Relaxed structures from a DFT study of an O vacancy near the interface of HfO2/SiO2 on Si(001)

They can include metastable forms and reference structures, such as a clean host or a free molecule. Learned potentials proposed many of the starting structures, and made any amorphous part.

A periodic cell (H4Hf33O129Si122), relaxed in r2SCAN:
288
Lattice="10.8885 0 0 0 10.8885 0 1.0762 -0.3654 37.9438" pbc="T T T"
O 2.847 2.76 0.166
O 8.31 8.145 0.202
Si 4.034 3.877 0.305
Si 9.464 9.291 0.259
Si 1.591 1.755 0.441
Si 2.006 7.071 0.381
Si 4.1 9.414 0.429
Si 7.204 6.993 0.507
Si 7.517 1.823 0.572
Si 9.185 3.61 0.613
Si 0.244 8.176 1.549
Si 2.83 0.08 1.634
Si 8.493 0.05 1.722
Si 5.68 2.807 1.664
Si 3.033 5.495 1.735
Si 8.315 5.416 1.814
Si 5.635 8.224 1.752
Si 0.101 2.799 1.872
Si 4.273 1.414 2.996
Si 9.786 6.834 3.016
Si 1.526 9.565 3.014
Si 1.56 4.198 3.088
Si 4.341 6.843 3.146
Si 7.035 9.61 3.057
Si 9.779 1.333 3.214
Si 6.926 4.139 3.173
Si 5.633 0.068 4.404
Si 2.93 2.781 4.397
Si 2.912 8.232 4.407
Si 8.405 8.21 4.388
Si 0.257 -0.01 4.512
Si 8.346 2.75 4.466
Si 0.217 5.535 4.463
Si 5.648 5.508 4.551
Si 1.604 1.419 5.812
Si 6.973 1.412 5.812
Si 4.249 4.13 5.824
Si 9.731 4.142 5.801
Si 1.567 6.896 5.811
Si 7.056 6.883 5.827
Si 9.733 9.547 5.82
Si 4.282 9.591 5.787
Si 8.363 0.054 7.141
Si 2.95 0.07 7.19
Si 0.213 2.78 7.159
Si 5.625 2.781 7.174
Si 2.914 5.526 7.161
Si 8.393 5.506 7.194
Si 0.205 8.215 7.196
Si 5.662 8.243 7.163
Si 9.713 1.422 8.512
Si 6.995 4.138 8.528
Si 1.56 4.174 8.517
Si 4.293 6.868 8.525
Si 1.565 9.591 8.539
Si 7.025 9.608 8.528
Si 4.295 1.438 8.57
Si 9.74 6.871 8.577
Si 11.052 0.05 9.877
Si 5.696 0.087 9.899
Si 2.927 2.846 9.89
Si 8.342 2.769 9.893
Si 5.654 5.509 9.895
Si 11.099 5.498 9.915
Si 2.949 8.242 9.895
Si 8.368 8.26 9.917
Si 1.515 1.466 11.155
Si 9.681 4.151 11.236
Si 4.356 9.606 11.232
Si 7.024 1.416 11.335
Si 4.317 4.168 11.301
Si 1.575 6.882 11.252
Si 6.996 6.892 11.252
Si 9.695 9.628 11.327
Si 2.976 0.176 12.426
Si 10.981 2.719 12.551
Si 2.963 5.573 12.63
Si 8.367 5.558 12.604
Si 11.101 8.247 12.612
Si 5.682 2.801 12.695
Si 5.689 8.249 12.666
Si 8.322 0.052 12.791
Si 1.516 4.112 13.743
Si 1.66 9.699 13.742
Si 4.287 1.387 13.979
Si 7.029 4.226 14.025
Si 9.742 6.905 14.006
Si 9.674 1.443 14.143
Si 4.259 6.979 14.06
Si 7.004 9.535 14.221
Si 2.589 2.562 15.079
Si 10.987 5.294 15.135
Si 0.526 0.239 15.182
Si 3.287 8.838 15.186
Si 5.852 5.818 15.316
Si 5.089 10.463 15.274
Si 8.649 3.205 15.413
Si 8.232 7.894 15.57
O 1.551 1.43 15.653
O 9.895 4.215 15.759
O 7.028 6.83 15.834
H 0.898 5.921 16.214
O 2.976 3.439 16.416
O 11.165 10.213 16.527
O 2.517 8.671 16.648
H 5.331 -0.014 16.687
O 5.149 5.285 16.677
O 7.966 2.911 16.871
O 8.876 8.087 17.091
Si 5.008 3.826 17.438
Si 1.278 9.331 17.471
Si 2.533 3.388 18.006
O 9.985 5.869 18.053
O 11.298 8.148 18.133
O 1.044 3.981 18.162
Si 9.844 7.474 18.256
O 2.709 1.843 18.415
Si 7.893 3.092 18.474
O 3.793 4.225 18.579
O 1.883 10.243 18.643
Si 10.589 4.576 18.831
O 9.415 3.443 18.967
O 7.393 1.702 19.105
O 6.947 4.326 19.05
Si 2.135 0.738 19.429
O 9.313 7.714 19.788
O 0.728 1.425 19.889
O 6.905 10.053 19.865
O 6.152 6.704 20.123
Si 7.675 0.559 20.222
O 9.303 0.359 20.268
O 10.915 5.008 20.343
Si 6.545 5.162 20.412
O 3.062 0.408 20.692
Hf 6.037 8.596 20.885
Si 10.512 1.124 20.996
O 5.352 4.433 21.243
O 7.864 5.104 21.411
Si 9.293 7.895 21.393
O 3.064 5.715 21.51
O 3.099 3.013 21.556
O 7.304 1.098 21.681
O 4.22 8.106 21.779
O 10.062 2.467 21.874
Si 3.874 4.35 21.891
Hf 9.871 4.52 21.885
O 7.695 7.992 21.856
O 1.573 7.897 21.965
O 10.039 9.129 22.015
O 11.257 0.377 22.248
Si 2.957 7.158 22.206
O 9.669 6.61 22.37
O 5.767 9.917 22.45
Hf 3.127 1.176 22.521
Hf 0.797 9.35 23.117
O 4.926 1.635 23.182
O 11.359 4.795 23.209
Hf 7.615 6.385 23.278
O 2.782 10.051 23.282
Hf 6.567 0.672 23.456
O 1.665 2.102 23.571
O 3.803 4.457 23.601
O 6.472 4.798 23.783
Hf 4.544 9.006 23.848
Hf 10.533 1.62 23.932
O 3.275 7.111 23.885
O 5.867 7.329 23.865
O 8.911 4.741 23.979
O 8.471 1.856 24.074
Hf 1.909 3.93 24.392
O 11.495 7.884 24.576
O 10.804 -0.186 24.724
Hf 10.397 6.108 24.67
O 8.628 7.352 24.74
Hf 4.996 5.765 24.876
O 6.06 10.034 24.896
Hf 7.499 3.453 24.976
O 3.594 0.708 25.347
O 11.048 3.017 25.334
O 6.433 1.614 25.475
O 1.291 5.556 25.533
O 3.666 8.797 25.8
O 5.569 4.008 25.89
Hf 2.157 7.375 25.936
O 2.717 3.132 26.058
Hf 4.554 2.231 26.232
O 6.631 6.225 26.29
O 3.721 5.999 26.432
O 8.589 9.711 26.434
O 9.749 6.014 26.572
Hf 8.242 7.519 26.75
Hf 6.757 10.562 26.722
O 1.233 9.097 26.842
Hf 3.025 10.435 26.834
Hf 10.491 10.427 26.773
O 7.95 3.666 26.885
O 1.441 0.752 26.999
O 9.914 1.438 27.07
Hf 0.926 2.672 27.247
O 4.823 0.563 27.514
O 6.477 8.763 27.6
Hf 6.454 4.813 27.81
O 1.919 6.939 28.037
O 9.903 7.911 28.051
O 7.323 1.01 28.184
O 5.001 3.187 28.162
O 10.354 3.905 28.215
Hf 8.841 2.462 28.393
O 2.252 3.782 28.401
Hf 3.247 5.537 28.473
O 7.957 6.086 28.499
Hf 9.901 5.846 28.739
O 5.165 6.243 28.814
O 2.773 9.63 28.845
O 10.586 10.32 28.874
Hf 11.674 8.511 28.962
Hf 5.676 1.61 29.321
O 0.916 1.872 29.414
O 7.255 3.405 29.425
Hf 5.732 8.216 29.41
O 5.432 10.386 29.836
O 3.726 1.417 29.92
O 11.065 6.912 30.1
O 9.26 1.853 30.288
Hf 2.392 2.927 30.255
O 2.978 5.089 30.395
O 7.335 8.097 30.404
Hf 3.534 10.274 30.522
Hf 10.878 0.474 30.596
O 9.515 4.65 30.753
O 4.344 8.357 30.875
O 0.935 9.349 30.877
O 5.83 2.469 31.281
Hf 7.91 3.237 31.404
O 1.939 0.836 31.64
O 1.059 3.7 31.65
Si 10.567 4.494 31.961
Si 7.697 8.369 31.957
O 3.49 3.349 32.119
O 7.06 4.915 32.099
Hf 11.161 7.85 32.138
O 9.167 7.821 32.2
O 9.879 0.07 32.297
O 2.377 7.194 32.286
O 7.468 9.926 32.302
Hf 2.508 5.172 32.472
O 7.808 1.687 32.628
Si 4.825 2.574 32.565
O 11.22 5.806 32.628
O 3.216 9.813 32.701
O 6.491 7.575 32.804
Si 8.4 0.225 32.931
Si 2.751 0.452 33.022
O 4.258 1.101 32.966
O 4.715 5.921 32.973
Hf 4.053 7.927 32.974
O 9.767 3.576 33.073
Si 6.364 5.915 33.127
O 5.44 3.313 33.882
O 11.183 8.702 33.928
O 1.929 0.746 34.349
O 2.424 5.193 34.435
O 7.179 5.81 34.536
O 8.232 0.051 34.555
Si 9.98 3.424 34.734
O 3.406 7.609 34.829
O 11.503 2.863 35.081
O 9.249 7.454 35.249
O 8.781 2.497 35.252
O 9.633 4.898 35.293
O 3.478 2.533 35.358
Si 5.104 2.795 35.408
Si 10.743 8.132 35.366
Si 1.951 1.938 35.463
Si 8.483 6.045 35.492
Si 2.43 6.448 35.455
Si 7.802 1.234 35.572
O 6.19 1.568 35.556
O 11.812 6.978 35.743
O 5.431 3.814 36.641
O 10.796 9.227 36.599
O 1.854 1.269 36.938
O 2.864 5.901 36.925
O 7.871 5.994 36.997
O 8.164 0.789 37.074
H 10.751 3.67 37.229
H 5.823 9.625 37.163
O 4.094 7.915 37.89

A periodic cell (H4Hf33O129Si122, charge +2), relaxed in HSE06:
288
Lattice="10.8885 0 0 0 10.8885 0 1.0762 -0.3654 37.9438" pbc="T T T"
O 2.859 2.705 0.16
O 8.323 8.094 0.225
Si 4.036 3.828 0.296
Si 9.467 9.245 0.28
Si 1.599 1.708 0.422
Si 2.01 7.033 0.381
Si 4.107 9.37 0.433
Si 7.209 6.951 0.508
Si 7.516 1.779 0.575
Si 9.181 3.555 0.624
Si 2.83 0.033 1.627
Si 0.249 8.126 1.555
Si 8.485 -0.001 1.721
Si 5.678 2.758 1.661
Si 3.031 5.442 1.723
Si 8.312 5.364 1.811
Si 5.636 8.173 1.752
Si 0.106 2.741 1.859
Si 4.274 1.36 2.985
Si 9.789 6.775 3.006
Si 1.532 9.514 3.008
Si 1.563 4.139 3.074
Si 4.345 6.782 3.136
Si 7.036 9.553 3.053
Si 9.785 1.275 3.2
Si 6.928 4.083 3.165
Si 5.632 0.01 4.388
Si 2.932 2.723 4.38
Si 8.351 2.69 4.444
Si 0.218 5.472 4.446
Si 8.408 8.149 4.373
Si 2.916 8.172 4.391
Si 5.648 5.447 4.541
Si 0.259 10.819 4.501
Si 6.981 1.348 5.786
Si 1.61 1.357 5.792
Si 4.255 4.062 5.808
Si 9.734 4.077 5.778
Si 1.569 6.831 5.787
Si 7.062 6.819 5.808
Si 4.287 9.527 5.768
Si 9.736 9.48 5.801
Si 8.364 -0.016 7.113
Si 0.216 2.715 7.132
Si 5.636 2.711 7.148
Si 2.914 5.457 7.133
Si 5.665 8.176 7.137
Si 2.954 0.003 7.165
Si 8.397 5.437 7.168
Si 0.208 8.146 7.171
Si 9.721 1.346 8.473
Si 4.31 1.363 8.539
Si 1.566 4.103 8.488
Si 7.003 4.068 8.5
Si 4.293 6.798 8.49
Si 9.746 6.796 8.547
Si 1.571 9.518 8.508
Si 7.028 9.536 8.5
Si 11.059 -0.026 9.836
Si 8.356 2.69 9.849
Si 2.941 2.771 9.847
Si 5.695 0.001 9.875
Si 5.645 5.434 9.853
Si 11.116 5.434 9.885
Si 2.953 8.168 9.861
Si 8.371 8.18 9.879
Si 1.55 1.371 11.102
Si 9.71 4.061 11.182
Si 1.59 6.816 11.232
Si 6.979 6.816 11.203
Si 4.35 9.518 11.212
Si 7.038 1.337 11.281
Si 4.307 4.101 11.266
Si 9.711 9.539 11.277
Si 2.966 0.074 12.416
Si 11.055 2.65 12.481
Si 8.373 5.474 12.507
Si 5.663 2.702 12.621
Si 2.965 5.505 12.621
Si 5.677 8.158 12.645
Si 11.115 8.179 12.588
Si 8.333 -0.045 12.717
Si 1.537 4.041 13.751
Si 1.668 9.609 13.778
Si 4.29 1.302 13.935
Si 7.032 4.124 13.909
Si 9.72 6.81 13.913
Si 9.767 1.317 13.997
Si 4.241 6.908 14.086
Si 6.999 9.463 14.153
Si 2.654 2.513 15.085
Si 10.927 5.203 15.074
Si 0.582 0.202 15.207
Si 8.703 3.05 15.151
Si 5.924 5.733 15.214
Si 5.11 10.396 15.245
Si 3.289 8.789 15.253
Si 8.23 7.829 15.445
O 1.583 1.416 15.658
O 9.818 4.115 15.706
O 7.048 6.743 15.821
H 0.794 5.85 16.169
O 3.121 3.29 16.465
H 5.393 -0.062 16.647
O 7.99 2.454 16.591
O 11.228 10.293 16.626
O 5.319 5.068 16.656
O 2.53 8.692 16.742
O 8.937 8.106 16.915
Si 1.322 9.405 17.583
Si 2.53 3.377 17.953
O 1.061 4.026 18.017
O 10.014 5.942 18.028
Si 8.277 2.534 18.12
Si 5.027 4.871 18.156
Si 9.8 7.559 18.177
O 11.251 8.268 18.23
O 9.455 3.409 18.619
O 2.717 1.986 18.695
O 3.614 4.44 18.668
Si 10.617 4.617 18.717
O 1.999 10.32 18.737
O 7.275 1.772 19.049
O 6.202 5.056 19.164
Si 2.102 0.794 19.616
O 8.995 7.824 19.576
O 0.589 1.307 19.933
O 6.628 10.216 20.003
O 9.083 0.515 20.301
Si 7.459 0.677 20.332
O 10.848 4.849 20.261
Si 6.465 5.101 20.843
O 2.956 0.631 20.954
Si 10.373 1.127 21.074
O 7.893 4.463 21.12
Si 9.197 8.044 21.173
O 6.407 6.657 21.273
Hf 5.957 8.878 21.328
O 5.255 4.186 21.415
O 10.353 9.012 21.547
O 3.244 5.807 21.626
O 4.119 8.253 21.632
O 7.053 1.307 21.72
O 10.067 2.509 21.913
Hf 9.8 4.542 21.883
O 9.316 6.626 21.999
O 7.845 8.59 21.994
O 1.552 7.778 22.102
O 2.869 3.196 22.222
Si 3.878 4.439 22.21
Si 3.02 7.266 22.291
O 10.909 0.313 22.356
O 5.353 10.34 22.604
Hf 3.201 1.107 22.888
Hf 0.691 9.282 23.109
O 11.335 4.878 23.176
Hf 7.609 6.74 23.282
O 2.59 10.004 23.314
Hf 6.543 0.905 23.629
O 1.57 1.845 23.722
O 4.925 2.042 23.657
O 6.495 5.125 23.731
O 3.833 4.726 23.837
O 8.891 4.906 23.907
O 5.88 7.711 23.884
Hf 10.432 1.581 24.007
O 8.394 2.026 24.016
O 3.375 7.329 23.964
Hf 1.883 3.854 24.216
Hf 4.422 9.297 24.189
O 11.464 7.852 24.621
O 10.657 10.64 24.746
Hf 10.435 6.056 24.768
O 8.732 7.453 24.77
Hf 5.06 6.015 24.936
O 6.238 10.167 24.917
Hf 7.505 3.674 24.95
O 3.752 0.385 25.107
O 11.028 3.125 25.275
O 1.395 5.524 25.486
O 6.586 1.705 25.607
O 5.62 4.11 25.802
O 2.75 3.027 25.897
Hf 4.621 2.286 26.015
Hf 2.151 7.363 25.977
O 3.721 8.784 26.046
O 6.693 6.307 26.28
O 3.764 6.074 26.47
O 8.619 9.748 26.532
O 9.798 6.031 26.627
O 8.006 3.771 26.848
Hf 8.3 7.589 26.804
Hf 10.517 10.461 26.799
Hf 6.807 10.612 26.805
O 1.478 0.801 26.87
O 1.257 9.133 26.864
Hf 3.013 10.469 26.94
O 9.948 1.497 27.014
Hf 0.955 2.733 27.186
O 4.789 0.676 27.403
O 6.517 8.778 27.598
Hf 6.494 4.863 27.803
O 5.057 3.248 28.031
O 1.919 6.953 28.046
O 9.928 7.931 28.09
O 7.357 1.063 28.22
O 10.402 3.941 28.206
O 2.324 3.786 28.31
Hf 8.878 2.518 28.372
Hf 3.275 5.558 28.468
O 7.979 6.147 28.504
Hf 9.919 5.864 28.797
O 5.193 6.263 28.818
O 2.757 9.713 28.885
O 10.616 10.358 28.868
Hf 11.681 8.533 28.999
Hf 5.674 1.723 29.251
O 0.943 1.893 29.342
O 7.278 3.463 29.381
Hf 5.773 8.235 29.412
O 5.454 10.434 29.72
O 3.755 1.48 29.878
O 11.093 6.923 30.115
Hf 2.389 2.959 30.214
O 9.29 1.913 30.253
O 2.959 5.082 30.36
O 7.366 8.131 30.408
Hf 3.624 10.339 30.534
Hf 10.899 0.51 30.593
O 9.536 4.678 30.753
O 4.394 8.424 30.866
O 11.758 9.367 30.893
O 5.843 2.52 31.232
Hf 7.921 3.262 31.396
O 1.958 0.852 31.593
O 1.068 3.706 31.625
Si 10.587 4.502 31.964
Si 7.719 8.388 31.966
O 3.501 3.368 32.078
O 7.076 4.934 32.094
O 9.181 7.831 32.208
Hf 11.169 7.863 32.172
O 9.881 0.124 32.268
O 2.407 7.207 32.264
O 7.486 9.945 32.292
Si 4.834 2.593 32.522
Hf 2.525 5.185 32.468
O 7.802 1.704 32.591
O 11.251 5.809 32.621
O 3.223 9.832 32.672
O 6.508 7.593 32.798
Si 8.407 0.253 32.914
O 4.268 1.102 32.861
Si 2.755 0.47 32.988
O 4.738 5.947 32.955
Hf 4.066 7.942 32.984
O 9.785 3.584 33.066
Si 6.385 5.936 33.123
O 5.434 3.297 33.857
O 11.184 8.711 33.951
O 1.936 0.765 34.306
O 2.45 5.206 34.417
O 8.25 0.068 34.53
O 7.193 5.824 34.529
Si 9.996 3.421 34.734
O 3.421 7.613 34.821
O 11.517 2.861 35.077
O 8.799 2.49 35.238
O 3.491 2.51 35.332
O 9.639 4.89 35.286
O 9.265 7.441 35.26
Si 5.114 2.775 35.39
Si 10.754 8.124 35.385
O 6.207 1.559 35.522
Si 1.962 1.93 35.451
Si 8.493 6.038 35.495
Si 2.449 6.449 35.451
Si 7.817 1.234 35.563
O 11.833 6.974 35.728
O 5.433 3.774 36.636
O 10.806 9.196 36.629
O 1.874 1.238 36.911
O 2.874 5.886 36.912
O 7.876 5.971 36.992
O 8.167 0.784 37.061
H 10.73 3.608 37.232
H 5.832 9.579 37.169
O 4.097 7.876 37.904

A periodic cell (H4Hf33O129Si122, charge +1, net moment 1 μB), relaxed in HSE06:
288
Lattice="10.8885 0 0 0 10.8885 0 1.0762 -0.3654 37.9438" pbc="T T T"
O 2.852 2.748 0.188
O 8.316 8.138 0.228
Si 4.038 3.862 0.313
Si 9.47 9.279 0.271
Si 2.014 7.074 0.391
Si 1.599 1.742 0.453
Si 7.209 6.989 0.516
Si 4.106 9.415 0.452
Si 7.518 1.815 0.592
Si 9.182 3.597 0.641
Si 0.249 8.17 1.563
Si 8.496 0.039 1.732
Si 2.834 0.077 1.655
Si 5.681 2.801 1.681
Si 3.037 5.488 1.738
Si 8.315 5.411 1.827
Si 5.639 8.217 1.766
Si 0.106 2.787 1.881
Si 4.275 1.411 3.011
Si 9.789 6.829 3.023
Si 1.527 9.561 3.028
Si 1.563 4.193 3.094
Si 7.038 9.604 3.068
Si 9.781 1.325 3.222
Si 6.926 4.136 3.183
Si 4.344 6.834 3.154
Si 5.637 0.065 4.411
Si 2.932 2.78 4.405
Si 2.916 8.227 4.412
Si 8.41 8.206 4.395
Si 0.26 -0.014 4.523
Si 8.349 2.747 4.468
Si 0.22 5.53 4.467
Si 5.65 5.504 4.562
Si 1.607 1.418 5.817
Si 6.976 1.411 5.815
Si 4.252 4.126 5.833
Si 9.732 4.14 5.803
Si 1.568 6.893 5.813
Si 7.06 6.882 5.831
Si 9.735 9.543 5.827
Si 4.285 9.589 5.791
Si 8.366 0.055 7.14
Si 2.954 0.069 7.192
Si 0.216 2.782 7.158
Si 5.629 2.778 7.18
Si 2.916 5.526 7.161
Si 8.397 5.505 7.197
Si 0.209 8.213 7.2
Si 5.666 8.243 7.163
Si 9.717 1.421 8.507
Si 6.998 4.139 8.529
Si 1.563 4.176 8.514
Si 4.295 6.871 8.52
Si 1.569 9.591 8.539
Si 7.027 9.612 8.526
Si 4.298 1.436 8.577
Si 9.744 6.872 8.58
Si 5.699 0.083 9.905
Si 11.056 0.051 9.871
Si 2.924 2.848 9.888
Si 8.352 2.771 9.885
Si 5.649 5.511 9.887
Si 11.112 5.505 9.915
Si 2.957 8.245 9.892
Si 8.372 8.268 9.911
Si 1.516 1.464 11.153
Si 9.7 4.148 11.225
Si 6.989 6.902 11.233
Si 4.357 9.601 11.24
Si 7.035 1.42 11.323
Si 4.306 4.178 11.295
Si 1.588 6.892 11.255
Si 9.704 9.632 11.322
Si 2.972 0.174 12.425
Si 10.993 2.721 12.555
Si 2.963 5.582 12.645
Si 8.381 5.576 12.555
Si 11.116 8.261 12.61
Si 5.674 2.802 12.662
Si 5.69 8.241 12.673
Si 8.335 0.061 12.78
Si 1.516 4.119 13.761
Si 1.661 9.714 13.766
Si 7.033 4.245 13.949
Si 4.289 1.395 13.958
Si 9.744 6.906 13.97
Si 9.684 1.444 14.145
Si 4.257 6.981 14.094
Si 7.014 9.545 14.196
Si 2.628 2.592 15.093
Si 10.945 5.282 15.123
Si 0.556 0.281 15.212
Si 3.299 8.861 15.204
Si 5.913 5.825 15.286
Si 5.106 10.477 15.252
Si 8.608 3.216 15.351
Si 8.258 7.921 15.523
O 1.578 1.477 15.67
O 9.835 4.22 15.772
O 7.066 6.847 15.815
H 0.856 5.915 16.196
O 3.073 3.424 16.447
O 11.224 10.296 16.586
H 5.361 0.009 16.662
O 5.353 5.235 16.717
O 2.549 8.72 16.683
O 7.785 2.948 16.787
O 8.932 8.133 17.029
Si 1.335 9.409 17.517
Si 5.165 4.09 17.798
Si 2.562 3.423 17.989
O 10.068 5.948 18.016
O 1.063 4.008 18.132
Si 9.877 7.547 18.218
O 11.319 8.255 18.187
Si 7.848 3.065 18.383
O 2.752 1.937 18.543
O 3.794 4.312 18.657
O 1.99 10.307 18.681
O 9.301 3.577 18.831
Si 10.589 4.62 18.772
O 6.602 4.243 18.918
O 7.365 1.719 19.077
Si 2.141 0.798 19.504
O 9.261 7.74 19.722
O 6.833 10.073 19.844
O 0.679 1.401 19.887
O 6.022 6.647 20.144
O 9.253 0.361 20.229
Si 7.63 0.558 20.21
O 10.866 4.939 20.307
Si 6.408 5.128 20.46
O 3.032 0.548 20.803
Hf 5.981 8.619 20.892
Si 10.462 1.094 20.997
O 5.241 4.317 21.24
O 7.79 4.973 21.282
Si 9.241 7.873 21.327
O 3.08 5.753 21.555
O 7.263 1.112 21.651
O 7.644 7.965 21.797
O 4.187 8.145 21.774
O 10.018 2.439 21.863
Hf 9.824 4.483 21.87
O 2.866 3.139 22.002
Si 3.834 4.4 22.04
O 1.539 7.897 21.958
O 9.99 9.076 21.991
Si 2.934 7.204 22.229
O 11.151 0.333 22.255
O 9.581 6.561 22.264
O 5.735 9.935 22.44
Hf 3.119 1.099 22.707
Hf 0.721 9.313 23.128
O 4.937 1.691 23.17
O 11.328 4.761 23.151
Hf 7.624 6.416 23.293
O 2.726 10.007 23.305
Hf 6.557 0.698 23.457
O 1.589 1.913 23.705
O 3.856 4.589 23.705
O 6.476 4.846 23.79
O 8.894 4.734 23.925
O 3.266 7.184 23.892
O 5.874 7.368 23.881
Hf 4.543 9.012 23.879
Hf 10.464 1.576 23.955
O 8.407 1.857 24.05
Hf 1.91 3.844 24.235
O 11.452 7.835 24.567
Hf 10.416 6.025 24.69
O 8.648 7.314 24.741
O 10.72 10.648 24.715
O 6.086 10.054 24.879
Hf 7.468 3.466 24.982
Hf 5.032 5.816 24.951
O 3.628 0.686 25.28
O 11.01 3.064 25.283
O 1.362 5.517 25.425
O 6.408 1.642 25.462
O 3.67 8.796 25.81
O 5.574 4.026 25.908
Hf 2.147 7.355 25.916
O 2.713 3.121 25.964
Hf 4.545 2.247 26.223
O 6.662 6.219 26.314
O 3.727 6.049 26.459
O 8.584 9.694 26.451
O 9.792 5.992 26.579
Hf 6.749 10.545 26.731
Hf 8.271 7.51 26.771
O 1.233 9.098 26.816
Hf 3.013 10.437 26.812
Hf 10.487 10.423 26.781
O 1.439 0.763 26.938
O 7.957 3.661 26.877
O 9.918 1.445 27.022
Hf 0.93 2.693 27.181
O 4.806 0.561 27.483
O 6.483 8.748 27.595
Hf 6.479 4.798 27.845
O 1.877 6.909 28.005
O 9.913 7.895 28.048
O 7.323 1.004 28.166
O 5.028 3.164 28.154
O 10.371 3.891 28.202
Hf 8.855 2.45 28.382
O 2.289 3.757 28.35
Hf 3.237 5.536 28.468
O 7.988 6.081 28.5
Hf 9.93 5.832 28.752
O 5.167 6.221 28.819
O 2.772 9.627 28.815
O 10.596 10.312 28.861
Hf 11.685 8.505 28.951
Hf 5.677 1.589 29.319
O 0.926 1.865 29.396
O 7.284 3.406 29.416
Hf 5.739 8.21 29.414
O 5.423 10.373 29.802
O 3.733 1.409 29.912
O 11.08 6.914 30.094
Hf 2.393 2.923 30.233
O 9.265 1.834 30.267
O 2.936 5.079 30.37
O 7.34 8.113 30.403
Hf 3.524 10.263 30.509
Hf 10.891 0.469 30.59
O 9.551 4.623 30.762
O 4.345 8.36 30.862
O 0.954 9.342 30.859
O 5.858 2.444 31.275
Hf 7.933 3.227 31.407
O 1.951 0.821 31.628
O 1.087 3.676 31.663
Si 10.6 4.474 31.974
Si 7.723 8.368 31.954
O 3.531 3.36 32.074
O 7.079 4.899 32.106
Hf 11.184 7.842 32.141
O 9.193 7.82 32.175
O 9.899 0.067 32.286
O 2.405 7.186 32.287
O 7.497 9.92 32.312
Hf 2.535 5.164 32.476
O 7.843 1.68 32.623
Si 4.842 2.567 32.552
O 11.255 5.796 32.61
O 3.234 9.813 32.687
O 6.521 7.567 32.795
Si 8.428 0.22 32.937
O 4.259 1.103 32.947
Si 2.761 0.447 33.014
O 4.745 5.928 32.967
Hf 4.074 7.925 32.98
O 9.802 3.573 33.092
Si 6.393 5.912 33.128
O 5.44 3.295 33.879
O 11.187 8.687 33.929
O 1.941 0.744 34.339
O 2.453 5.201 34.433
O 7.203 5.81 34.536
O 8.26 0.05 34.558
Si 10.006 3.415 34.754
O 3.433 7.61 34.825
O 11.526 2.852 35.103
O 8.81 2.481 35.257
O 9.643 4.883 35.311
O 9.273 7.437 35.257
O 3.496 2.506 35.362
Si 5.119 2.773 35.409
Si 10.761 8.122 35.373
O 6.215 1.558 35.541
Si 1.969 1.918 35.473
Si 8.499 6.037 35.504
Si 2.457 6.452 35.456
Si 7.825 1.228 35.578
O 11.841 6.979 35.735
O 5.44 3.781 36.649
O 10.808 9.206 36.612
O 1.879 1.244 36.943
O 2.885 5.914 36.928
O 7.881 5.996 37.003
O 8.169 0.798 37.086
H 5.828 9.63 37.188
H 10.737 3.65 37.251
O 4.096 7.922 37.916
